Relaxed structures: Fm-3m BaF2(111) on I41/a AgTcO4(001)

5 cells of BaF2(111) on 3 of AgTcO4(001), with [1-21] along [110]; the film is strained by +1.9% and −1.9% in the plane and +0.2% along its normal. The learned potential PET-MAD placed the film on the substrate, for up to three pairs of terminations. DFT then relaxed up to 6 Å on each side of the interface, with the rest of the substrate held and the rest of the film rigid, and the same atoms of each slab alone.

The interface (24 Ag, 30 Ba, 60 F, 96 O and 24 Tc atoms), relaxed in r2SCAN+rVV10:
234
Lattice="5.2266 5.2266 0 -10.4532 5.2266 0 0 0 57.6" pbc="T T F"
O -1.469 0.839 7.103
O -3.767 4.388 7.102
O 1.46 4.388 7.102
O -6.695 6.066 7.103
O -1.469 6.066 7.103
O -3.767 9.615 7.102
Tc -7.843 5.226 8.051
Tc -2.617 5.226 8.051
Tc 2.61 5.226 8.051
Ag -0.005 2.612 8.185
Ag -5.232 7.839 8.185
Ag -0.005 7.839 8.185
O -7.017 4.027 9.001
O -1.791 4.027 9.001
O 3.436 4.027 9.001
O -8.669 6.427 8.998
O -3.442 6.427 8.998
O 1.785 6.427 8.998
O -0.779 1.225 10.091
O -4.452 4.006 10.084
O 0.775 4.006 10.084
O -6.006 6.452 10.091
O -0.779 6.452 10.091
O -4.452 9.233 10.084
Tc -0.001 0.001 11.03
Ag -2.617 2.612 10.967
Ag 2.609 2.612 10.967
Tc -5.227 5.227 11.03
Tc -0.001 5.227 11.03
Ag -2.618 7.839 10.967
O -6.444 4.471 11.991
O -1.218 4.471 11.991
O 4.009 4.471 11.991
O -9.234 5.982 11.989
O -4.007 5.981 11.989
O 1.219 5.981 11.989
O -1.227 1.883 12.976
O -4 3.343 12.976
O 1.227 3.343 12.976
O -6.453 7.11 12.976
O -1.227 7.11 12.976
O -4 8.57 12.976
Tc -5.227 2.613 13.942
Tc 0 2.613 13.942
Ag -7.84 5.227 13.942
Ag -2.613 5.227 13.942
Ag 2.613 5.227 13.942
Tc -5.227 7.84 13.942
O 0.73 1.387 14.908
O -5.957 3.84 14.908
O -0.73 3.84 14.908
O -4.496 6.613 14.908
O 0.73 6.613 14.908
O -5.957 9.067 14.908
O -1.883 1.387 15.838
O -3.343 3.84 15.838
O 1.883 3.84 15.838
O -7.11 6.613 15.838
O -1.883 6.613 15.838
O -3.343 9.067 15.838
Ag 0 0 16.803
Tc -2.613 2.613 16.803
Tc 2.613 2.613 16.803
Ag -5.227 5.227 16.803
Ag 0 5.227 16.803
Tc -2.613 7.84 16.803
O 1.387 1.883 17.77
O -6.613 3.343 17.77
O -1.387 3.343 17.77
O -3.84 7.11 17.77
O 1.387 7.11 17.77
O -6.613 8.57 17.77
O -1.387 0.73 18.699
O -3.84 4.497 18.699
O 1.387 4.497 18.699
O -6.613 5.957 18.699
O -1.387 5.957 18.699
O -3.84 9.723 18.699
Ag -5.227 2.613 19.665
Ag 0 2.613 19.665
Tc -7.84 5.227 19.665
Tc -2.613 5.227 19.665
Tc 2.613 5.227 19.665
Ag -5.227 7.84 19.665
O -7.11 4 20.631
O -1.883 4 20.631
O 3.343 4 20.631
O -8.57 6.453 20.631
O -3.343 6.453 20.631
O 1.883 6.453 20.631
O -0.73 1.227 21.56
O -4.497 4 21.56
O 0.73 4 21.56
O -5.957 6.453 21.56
O -0.73 6.453 21.56
O -4.496 9.226 21.56
Tc 0 0 22.526
Ag -2.613 2.613 22.526
Ag 2.613 2.613 22.526
Tc -5.227 5.227 22.526
Tc 0 5.227 22.526
Ag -2.613 7.84 22.526
O -6.453 4.497 23.493
O -1.227 4.497 23.493
O 4 4.497 23.493
O -9.226 5.957 23.493
O -4 5.957 23.493
O 1.227 5.957 23.493
O -1.222 1.881 24.423
O -4.03 8.562 24.417
O -3.955 3.341 24.503
O 1.196 3.357 24.462
O -6.447 7.117 24.499
O -1.229 7.107 24.501
Tc -0.02 2.599 25.427
Ag -7.804 5.226 25.368
Ag 2.618 5.16 25.386
Tc -5.178 7.799 25.45
Tc 0.036 7.809 25.448
Ag -2.58 5.183 25.494
O 0.753 1.355 26.338
O -4.399 6.52 26.321
O -0.785 3.811 26.414
O 0.751 6.569 26.401
O -5.891 3.787 26.452
O -5.899 8.997 26.479
O -3.27 8.93 27.064
O -1.845 1.351 27.168
O 1.847 3.741 27.288
O -6.987 6.555 27.314
O -1.794 6.491 27.638
O -3.454 3.724 27.743
Tc -7.905 7.699 28.236
Tc -2.65 7.856 28.263
Tc -2.635 2.333 28.357
Ag -5.348 10.277 28.388
Ag 0.009 4.869 28.468
Ag -5.29 5.285 28.469
O 1.319 1.594 29.059
O -4.036 7.293 29.121
O -6.833 3.579 29.241
O 1.523 6.509 29.207
O -1.391 2.884 29.4
O -6.901 8.442 29.4
F 0.807 4.107 30.727
F -6.346 5.952 30.743
F -5.374 10.293 30.748
F -3.415 3.008 31.245
F -2.26 6.986 31.179
Ba 2.602 5.749 31.773
Ba -8.867 6.798 31.778
Ba -4.735 7.791 31.774
Ba -5.802 3.593 31.888
Ba -1.581 4.639 31.875
F -0.787 2.21 32.716
F 3.312 3.322 32.687
F -8.245 4.401 32.699
F -4.08 5.418 32.776
F 0.215 6.36 32.772
F 2.603 5.701 34.446
F -5.806 3.604 34.516
F -1.6 4.637 34.496
F -8.898 6.763 34.456
F -4.748 7.813 34.458
Ba -0.879 2.227 35.38
Ba -8.215 4.33 35.375
Ba -4.027 5.379 35.383
Ba 0.168 6.412 35.388
Ba -7.155 8.512 35.372
F -3.308 2.95 36.278
F 0.874 3.995 36.278
F -6.444 6.086 36.278
F -2.262 7.131 36.278
F -5.398 10.267 36.278
F -0.896 2.226 38.054
F -8.213 4.317 38.054
F -4.032 5.362 38.054
F 0.149 6.407 38.054
F -7.168 8.498 38.054
Ba -3.322 2.937 38.946
Ba 0.86 3.982 38.946
Ba -6.458 6.073 38.946
Ba -2.276 7.118 38.946
Ba -5.412 10.254 38.946
F -5.747 3.647 39.837
F -1.565 4.692 39.837
F 2.616 5.737 39.837
F -8.883 6.783 39.837
F -4.701 7.828 39.837
F -3.335 2.923 41.613
F 0.846 3.968 41.613
F -6.471 6.059 41.613
F -2.29 7.104 41.613
F -5.426 10.24 41.613
Ba -5.761 3.634 42.505
Ba -1.579 4.679 42.505
Ba 2.602 5.724 42.505
Ba -8.897 6.769 42.505
Ba -4.715 7.815 42.505
F -0.869 2.253 43.397
F -8.186 4.344 43.397
F -4.004 5.389 43.397
F 0.177 6.434 43.397
F -7.14 8.525 43.397
F -5.774 3.62 45.173
F -1.593 4.665 45.173
F 2.588 5.71 45.173
F -8.91 6.756 45.173
F -4.729 7.801 45.173
Ba -0.884 2.243 46.076
Ba -8.201 4.334 46.076
Ba -4.02 5.379 46.076
Ba 0.162 6.424 46.076
Ba -7.156 8.515 46.076
F -3.302 2.957 46.989
F 0.88 4.002 46.989
F -6.438 6.093 46.989
F -2.256 7.138 46.989
F -5.392 10.274 46.989
F -0.892 2.229 48.721
F -8.209 4.32 48.721
F -4.027 5.365 48.721
F 0.154 6.41 48.721
F -7.163 8.501 48.721
Ba -3.318 2.938 49.633
Ba 0.863 3.983 49.633
Ba -6.454 6.074 49.633
Ba -2.273 7.119 49.633
Ba -5.409 10.255 49.633
F -5.745 3.647 50.461
F -1.564 4.693 50.461
F 2.617 5.738 50.461
F -8.881 6.784 50.461
F -4.7 7.829 50.461

The strained slab of Fm-3m BaF2(111) alone (30 Ba and 60 F atoms), relaxed in r2SCAN+rVV10:
90
Lattice="5.2266 5.2266 0 -10.4532 5.2266 0 0 0 33.6" pbc="T T F"
F -3.341 2.911 7.066
F 0.84 3.957 7.065
F -6.477 6.047 7.066
F -2.296 7.093 7.066
F -5.43 10.228 7.065
Ba -5.772 3.617 7.895
Ba -1.591 4.663 7.892
Ba 2.59 5.707 7.894
Ba -8.908 6.754 7.896
Ba -4.727 7.798 7.893
F -0.879 2.239 8.806
F -8.195 4.328 8.808
F -4.014 5.376 8.803
F 0.17 6.42 8.804
F -7.149 8.511 8.803
F -5.782 3.61 10.536
F -1.601 4.656 10.535
F 2.58 5.701 10.537
F -8.917 6.746 10.535
F -4.739 7.791 10.537
Ba -0.889 2.231 11.45
Ba -8.206 4.322 11.45
Ba -4.024 5.368 11.449
Ba 0.156 6.413 11.449
Ba -7.16 8.503 11.45
F -3.309 2.947 12.352
F 0.873 3.992 12.352
F -6.445 6.083 12.352
F -2.263 7.128 12.352
F -5.399 10.264 12.352
F -0.897 2.223 14.128
F -8.214 4.314 14.128
F -4.033 5.359 14.128
F 0.148 6.404 14.128
F -7.169 8.495 14.128
Ba -3.323 2.933 15.02
Ba 0.859 3.979 15.02
Ba -6.459 6.069 15.02
Ba -2.277 7.115 15.02
Ba -5.413 10.251 15.02
F -5.748 3.644 15.911
F -1.566 4.689 15.911
F 2.615 5.734 15.911
F -8.884 6.78 15.911
F -4.702 7.825 15.911
F -3.336 2.92 17.687
F 0.845 3.965 17.687
F -6.472 6.056 17.687
F -2.291 7.101 17.687
F -5.427 10.237 17.687
Ba -5.762 3.63 18.579
Ba -1.58 4.676 18.579
Ba 2.601 5.721 18.579
Ba -8.898 6.766 18.579
Ba -4.716 7.812 18.579
F -0.87 2.25 19.471
F -8.187 4.34 19.471
F -4.005 5.386 19.471
F 0.176 6.431 19.471
F -7.141 8.522 19.471
F -5.775 3.617 21.247
F -1.594 4.662 21.247
F 2.587 5.707 21.247
F -8.911 6.753 21.247
F -4.73 7.798 21.247
Ba -0.885 2.24 22.15
Ba -8.202 4.33 22.15
Ba -4.021 5.376 22.15
Ba 0.161 6.421 22.15
Ba -7.157 8.512 22.15
F -3.303 2.954 23.063
F 0.879 3.999 23.063
F -6.439 6.09 23.063
F -2.257 7.135 23.063
F -5.393 10.271 23.063
F -0.893 2.226 24.795
F -8.21 4.317 24.795
F -4.028 5.362 24.795
F 0.153 6.407 24.795
F -7.164 8.498 24.795
Ba -3.319 2.935 25.707
Ba 0.862 3.98 25.707
Ba -6.455 6.071 25.707
Ba -2.274 7.116 25.707
Ba -5.41 10.252 25.707
F -5.746 3.644 26.535
F -1.565 4.69 26.535
F 2.616 5.735 26.535
F -8.882 6.78 26.535
F -4.701 7.826 26.535
